Relaxed structures: MnPt8

In MnPt8, one Pt atom in 24 (next to 1 Mn and 11 Pt) was replaced by Co or Ni. All runs used one cell of 27 atoms, in which the atoms and the lattice relaxed.

MnPt8 (I4/mmm), spin-polarized, relaxed in r2SCAN:
{"group": "I4/mmm", "cell": {"a": 8.331, "c": 3.926}, "sites": [["Mn", "2a", 0, 0, 0], ["Pt", "8h", 0.1635, 0.1635, 0.5], ["Pt", "8i", 0, 0.3298, 0]]}

Co substituting for Pt (next to 1 Mn and 11 Pt) in MnPt8 (I4/mmm), 1 in 24, spin-polarized, relaxed in r2SCAN:
{"group": "Imm2", "cell": {"a": 8.327, "b": 11.759, "c": 8.294}, "sites": [["Co", "2a", 0, 0, 0.3322], ["Mn", "2a", 0, 0, 0.999], ["Mn", "4d", 0, 0.3323, 0.0005], ["Pt", "2a", 0, 0, 0.6656], ["Pt", "4c", 0.1639, 0.5, 0.1634], ["Pt", "4c", 0.1653, 0.5, 0.8366], ["Pt", "4c", 0.17, 0.5, 0.4996], ["Pt", "4d", 0, 0.3323, 0.3289], ["Pt", "4d", 0, 0.3333, 0.6699], ["Pt", "8e", 0.1612, 0.1623, 0.1667], ["Pt", "8e", 0.164, 0.1676, 0.8368], ["Pt", "8e", 0.1676, 0.1647, 0.4979]]}

Co substituting for Pt (next to 1 Mn and 11 Pt) in MnPt8 (I4/mmm), 1 in 24, spin-polarized, relaxed in PBEsol:
{"group": "Imm2", "cell": {"a": 8.252, "b": 11.642, "c": 8.235}, "sites": [["Co", "2a", 0, 0, 0.6668], ["Mn", "2a", 0, 0, 0.9992], ["Mn", "4d", 0, 0.3326, 0.9996], ["Pt", "2a", 0, 0, 0.3348], ["Pt", "4c", 0.1634, 0.5, 0.8375], ["Pt", "4c", 0.1662, 0.5, 0.1632], ["Pt", "4c", 0.1703, 0.5, 0.5008], ["Pt", "4d", 0, 0.3326, 0.6716], ["Pt", "4d", 0, 0.3337, 0.3295], ["Pt", "8e", 0.161, 0.1625, 0.8343], ["Pt", "8e", 0.1632, 0.1673, 0.1627], ["Pt", "8e", 0.1682, 0.1653, 0.5018]]}

Ni substituting for Pt (next to 1 Mn and 11 Pt) in MnPt8 (I4/mmm), 1 in 24, spin-polarized, relaxed in r2SCAN:
{"group": "Imm2", "cell": {"a": 8.323, "b": 11.734, "c": 8.298}, "sites": [["Mn", "2a", 0, 0, 0.0003], ["Mn", "4d", 0, 0.3325, 0.9995], ["Ni", "2a", 0, 0, 0.6677], ["Pt", "2a", 0, 0, 0.335], ["Pt", "4c", 0.1638, 0.5, 0.8367], ["Pt", "4c", 0.1659, 0.5, 0.1634], ["Pt", "4c", 0.17, 0.5, 0.5001], ["Pt", "4d", 0, 0.3323, 0.6708], ["Pt", "4d", 0, 0.3334, 0.3298], ["Pt", "8e", 0.1613, 0.1628, 0.8339], ["Pt", "8e", 0.1638, 0.1673, 0.1634], ["Pt", "8e", 0.1681, 0.165, 0.5019]]}

Ni substituting for Pt (next to 1 Mn and 11 Pt) in MnPt8 (I4/mmm), 1 in 24, spin-polarized, relaxed in PBEsol:
{"group": "Imm2", "cell": {"a": 8.251, "b": 11.637, "c": 8.233}, "sites": [["Mn", "2a", 0, 0, 0.9984], ["Mn", "4d", 0, 0.3327, 0.9998], ["Ni", "2a", 0, 0, 0.6683], ["Pt", "2a", 0, 0, 0.3344], ["Pt", "4c", 0.1634, 0.5, 0.8374], ["Pt", "4c", 0.1657, 0.5, 0.1631], ["Pt", "4c", 0.1704, 0.5, 0.5002], ["Pt", "4d", 0, 0.3325, 0.6711], ["Pt", "4d", 0, 0.3335, 0.3294], ["Pt", "8e", 0.1611, 0.1633, 0.8346], ["Pt", "8e", 0.1631, 0.167, 0.1629], ["Pt", "8e", 0.1687, 0.1654, 0.5016]]}
